Relaxed point defects in LaZnAsO (P4/nmm)

Each is one defect in a periodic cell, named by the atoms that it adds and removes. Nearby atoms may have rearranged, and its site needn't be the most stable one. Unless it was free, the lattice is the bulk crystal's, which may come from another functional.

One Zn vacancy (As16La16O16Zn15), relaxed in r2SCAN:
63
Lattice="-8.1795 -8.1795 0 8.1795 -8.1795 0 0 8.1795 9.1089" pbc="T T T"
Zn 1.153 -13.422 0
Zn -3.064 -13.288 0
Zn 3.067 -11.26 0.045
Zn -1.022 -11.247 0
Zn 1.019 -9.205 0
Zn 5.115 -9.205 0
Zn -7.027 -9.072 0
Zn -3.197 -9.072 0
Zn 3.067 -7.157 0
Zn -3.197 -5.242 0
Zn 1.019 -5.109 0
Zn -1.022 -3.067 0
Zn 3.067 -3.054 0.045
As -1.012 -13.3 1.507
As -1.033 -9.194 1.507
As 3.067 -9.174 1.533
As -1.033 -5.121 1.507
As 3.067 -5.14 1.533
As -1.012 -1.014 1.507
As -5.112 -9.237 1.563
As -5.112 -5.077 1.563
La 1.033 -11.244 3.344
La -3.085 -7.157 3.31
La 1.017 -7.157 3.349
La 5.118 -7.157 3.349
La -3.078 -3.064 3.344
La 1.033 -3.07 3.344
La 5.102 -3.07 3.344
La 1.04 1.022 3.31
O -3.071 -9.202 4.548
O -5.112 -7.157 4.548
O -1.039 -7.157 4.53
O -7.153 -5.112 4.548
O -3.071 -5.112 4.548
O 1.026 -1.022 4.548
O -1.006 1.022 4.53
O 1.023 -9.198 4.561
O 3.067 -7.157 4.56
O 1.023 -5.116 4.561
O 5.112 -5.116 4.561
O -5.112 -3.051 4.579
O -1.022 -3.067 4.554
O 3.067 -3.084 4.579
O 7.157 -3.067 4.554
O -3.067 -1.018 4.561
La -1.025 -9.192 5.765
La -5.112 -5.107 5.76
La -1.025 -5.123 5.765
La 3.067 -5.129 5.799
La -5.112 -1.005 5.799
La -1.02 -1.012 5.765
La 3.067 -1.028 5.76
La -1.02 3.057 5.765
As 0.988 -7.157 7.546
As -3.032 1.022 7.546
As -3.076 -3.057 7.601
As 1.031 -3.078 7.601
As 5.104 -3.078 7.601
As 1.05 1.022 7.576
As 5.085 1.022 7.576
As 1.031 5.123 7.601
Zn -1.01 -7.157 9.064
Zn -1.035 1.022 9.064

N in place of one O atom (As16La16NO15Zn16, charge +1), loosely relaxed in r2SCAN:
64
Lattice="-8.1795 -8.1795 0 8.1795 -8.1795 0 0 -8.1795 9.1089" pbc="T T T"
Zn -1.023 -15.323 0.03
Zn -3.05 -13.305 0.038
Zn 5.129 -9.203 0.029
Zn 3.089 -7.15 0.001
Zn 0.99 -13.329 0.067
Zn -1.069 -11.266 0.054
Zn 0.987 -9.212 0.061
As 3.075 -13.292 1.523
As -5.121 -9.222 1.51
As 3.061 -9.206 1.538
As 7.185 -9.205 1.54
As -0.973 -5.055 1.468
As 3.071 -5.095 1.536
As -1.024 -13.286 1.616
As -1.062 -9.196 1.575
La -2.947 -6.969 3.062
La -3.043 -15.351 3.329
La -3.139 -11.287 3.324
La 5.132 -11.214 3.307
La 1.063 -7.162 3.326
La 1.096 -15.448 3.37
La -7.151 -11.256 3.355
La 1.046 -11.261 3.377
O -1.003 -15.354 4.55
O -3.059 -13.29 4.53
O 5.165 -13.26 4.486
O 3.084 -11.263 4.548
O -3.705 -8.574 4.55
O -1.012 -7.181 4.507
O -3.061 -17.385 4.554
O 0.994 -17.431 4.625
N 3.41 -15.667 4.569
O 1.107 -13.374 4.553
O -7.139 -13.305 4.557
O -5.089 -11.257 4.597
O 7.161 -11.25 4.551
O -1.121 -11.148 4.554
O 1.021 -9.206 4.589
O 3.08 -7.17 4.555
La 3.18 -13.37 5.732
La -1.009 -13.31 5.731
La -1.058 -17.399 5.799
La -5.105 -13.327 5.786
La 7.165 -13.297 5.751
La 3.084 -9.225 5.78
La -0.98 -9.127 5.787
La 2.879 -17.503 6.05
As 1.023 -11.261 7.493
As -3.067 -11.221 7.538
As -3.066 -19.456 7.565
As 0.965 -19.478 7.644
As 1.03 -15.35 7.583
As -7.175 -15.341 7.576
As -3.056 -15.335 7.569
As 5.139 -15.335 7.596
Zn -0.996 -11.203 9.035
Zn 3.071 -19.434 9.101
Zn -3.078 -17.399 9.103
Zn -5.117 -15.346 9.078
Zn -1.009 -15.338 9.09
Zn -3.059 -13.265 9.078
Zn 1.058 -13.269 9.068
Zn 3.056 -11.245 9.052
Zn 1.032 -9.227 9.09

N in place of one O atom (As32La32NO31Zn32, charge -1), relaxed in r2SCAN:
128
Lattice="8.1795 8.1795 -9.1089 8.1795 -8.1795 -9.1089 -8.1795 8.1795 -9.1089" pbc="T T T"
As 7.157 7.155 -25.786
O 7.145 5.099 -22.77
O 11.247 5.093 -22.795
O 9.169 7.123 -22.775
O 5.107 7.152 -22.779
O 7.139 9.203 -22.747
La 3.07 3.068 -21.558
La 7.153 3.068 -21.556
La 11.248 3.081 -21.562
La 3.068 7.156 -21.562
La 7.164 7.159 -21.562
La 3.066 11.247 -21.561
As 5.117 5.116 -19.763
As 9.201 5.107 -19.759
As 5.11 9.201 -19.756
Zn 3.069 1.021 -18.197
Zn 7.163 1.023 -18.196
Zn 11.249 1.022 -18.203
Zn 15.335 1.022 -18.196
Zn 1.021 3.069 -18.231
Zn 5.115 3.07 -18.231
Zn 9.199 3.069 -18.232
Zn 3.069 5.112 -18.213
Zn 7.166 5.105 -18.205
Zn 11.248 5.107 -18.211
Zn 1.021 7.153 -18.233
Zn 5.112 7.154 -18.232
Zn 9.196 7.152 -18.234
Zn 3.067 9.201 -18.205
Zn 1.021 11.245 -18.232
Zn 1.022 15.329 -18.232
As 3.068 -1.035 -16.689
As 7.161 -1.024 -16.677
As 11.248 -1.021 -16.677
As -1.025 3.07 -16.677
As 3.067 3.079 -16.689
As 7.16 3.07 -16.678
As 11.248 3.066 -16.677
As -1.02 7.153 -16.674
As 3.066 7.158 -16.681
As 7.153 7.154 -16.674
As 3.068 11.244 -16.681
As -1.018 11.251 -16.673
La 1.07 1.023 -14.861
La 5.065 1.023 -14.862
La 9.19 1.024 -14.874
La 13.306 1.023 -14.874
La 1.022 5.109 -14.874
La 5.11 5.107 -14.877
La 9.201 5.117 -14.88
La 1.02 9.203 -14.874
La 5.113 9.202 -14.874
La 1.025 13.297 -14.876
O 7.171 -3.081 -13.662
O 11.247 -3.07 -13.662
O 5.147 -1.056 -13.666
O 9.208 -1.026 -13.671
N 3.068 1.022 -13.662
O 11.247 1.022 -13.66
O -3.074 3.072 -13.671
O 0.988 3.102 -13.666
O 5.146 3.102 -13.666
O 9.207 3.073 -13.673
O -1.036 5.126 -13.661
O 3.067 5.133 -13.688
O 7.17 5.127 -13.661
O -3.073 7.163 -13.664
O 1.016 7.164 -13.66
O 5.116 7.161 -13.659
O -1.027 9.202 -13.661
O 3.067 9.203 -13.665
O -3.072 11.243 -13.667
O 1.017 11.242 -13.658
O 7.177 1.023 -13.638
La 3.068 -0.976 -12.465
La 7.152 -1.022 -12.452
La 3.067 3.02 -12.467
La -1.018 3.067 -12.452
La 7.152 3.067 -12.454
La 3.066 7.144 -12.455
La 7.161 -5.112 -12.448
La -5.113 7.159 -12.448
La -1.026 7.157 -12.447
La 7.161 7.158 -12.449
As 9.199 -3.067 -10.654
As -3.063 5.107 -10.655
As 5.115 5.113 -10.65
As 9.2 5.105 -10.655
As 5.114 -3.074 -10.65
As 1.012 1.02 -10.639
As 5.122 1.02 -10.639
As 9.203 1.02 -10.647
As 1.023 5.112 -10.649
As -3.064 9.2 -10.646
As 1.025 9.2 -10.649
As 5.113 9.198 -10.649
Zn 5.117 -5.112 -9.123
Zn 7.15 -3.075 -9.096
Zn 5.115 -1.029 -9.126
Zn -1.022 1.023 -9.087
Zn 3.067 1.022 -9.101
Zn 7.156 1.022 -9.087
Zn -3.067 3.067 -9.124
Zn 1.017 3.068 -9.125
Zn 5.117 3.068 -9.125
Zn -5.11 5.111 -9.104
Zn -1.013 5.12 -9.096
Zn 3.069 5.116 -9.101
Zn 7.151 5.12 -9.096
Zn -3.064 7.15 -9.121
Zn 1.02 7.152 -9.123
Zn 5.118 7.151 -9.122
As 3.066 -1.024 -7.572
As -1.027 3.072 -7.564
As 3.068 3.069 -7.572
La 5.112 -3.063 -5.769
La 1.022 1.023 -5.768
La 5.111 1.023 -5.767
La -3.069 5.118 -5.766
La 1.023 5.11 -5.77
La 5.113 5.11 -5.771
O 3.067 -3.063 -4.552
O 1.028 -1.017 -4.557
O -1.018 1.024 -4.553
O 3.067 1.023 -4.553
O -3.062 3.061 -4.552
O 1.028 3.063 -4.556
As 1.022 1.021 -1.537
